Relaxed structures from a DFT study of the gas-phase ligand exchange SiH3N(CH3)2 + Al(C2H5)3 → SiH3CH2CH3 + Al(N(CH3)2)(C2H5)2

They can include metastable forms and fragments. Learned potentials proposed many of the starting structures.

A free molecule (1 Al, 6 C, 16 H and 1 N atoms, singlet), relaxed in ωB97X-D3(BJ):
24
pbc="F F F"
Al -0.29 -0.018 -0.176
C 0.919 -0.702 -1.559
H 0.408 -1.492 -2.137
H 1.157 0.094 -2.289
C 2.226 -1.262 -0.966
H 2.783 -0.492 -0.405
H 2.034 -2.09 -0.261
H 2.909 -1.655 -1.739
C -1.855 -1.009 0.467
H -2.759 -0.383 0.35
H -1.759 -1.158 1.559
C -2.059 -2.363 -0.231
H -2.209 -2.242 -1.317
H -2.932 -2.916 0.157
H -1.18 -3.02 -0.109
C 1.234 2.365 0.214
H 1.802 1.897 -0.605
H 0.92 3.372 -0.128
H 1.93 2.512 1.064
N 0.098 1.544 0.585
C -0.681 2.132 1.657
H -1.084 3.125 1.376
H -1.535 1.487 1.917
H -0.076 2.274 2.575

The reactants' complex (1 Al, 8 C, 24 H, 1 N and 1 Si atoms, singlet), relaxed in ωB97X-D3(BJ):
35
pbc="F F F"
C -0.179 1.653 1.795
H -0.212 0.795 2.478
H -1.202 1.869 1.461
H 0.216 2.533 2.333
N 0.663 1.325 0.622
C 0.583 2.41 -0.38
H 1.266 2.199 -1.213
H 0.846 3.382 0.069
H -0.441 2.464 -0.78
Si 2.354 1.039 1.115
H 2.934 2.375 1.427
H 3.08 0.428 -0.015
H 2.36 0.204 2.331
Al -0.018 -0.432 -0.248
C 0.713 -0.408 -2.096
H 1.748 -0.019 -2.133
H 0.822 -1.476 -2.372
C -0.146 0.289 -3.164
H -1.175 -0.108 -3.175
H -0.238 1.373 -2.982
H 0.255 0.174 -4.187
C 0.75 -1.875 0.885
H 0.492 -2.776 0.292
H 1.856 -1.891 0.909
C 0.187 -2.049 2.303
H 0.477 -3.005 2.773
H 0.533 -1.252 2.985
H -0.916 -2.01 2.307
C -1.992 -0.292 -0.135
H -2.376 0.589 -0.684
H -2.351 -0.177 0.904
C -2.606 -1.571 -0.734
H -3.711 -1.567 -0.738
H -2.283 -1.727 -1.778
H -2.291 -2.467 -0.172
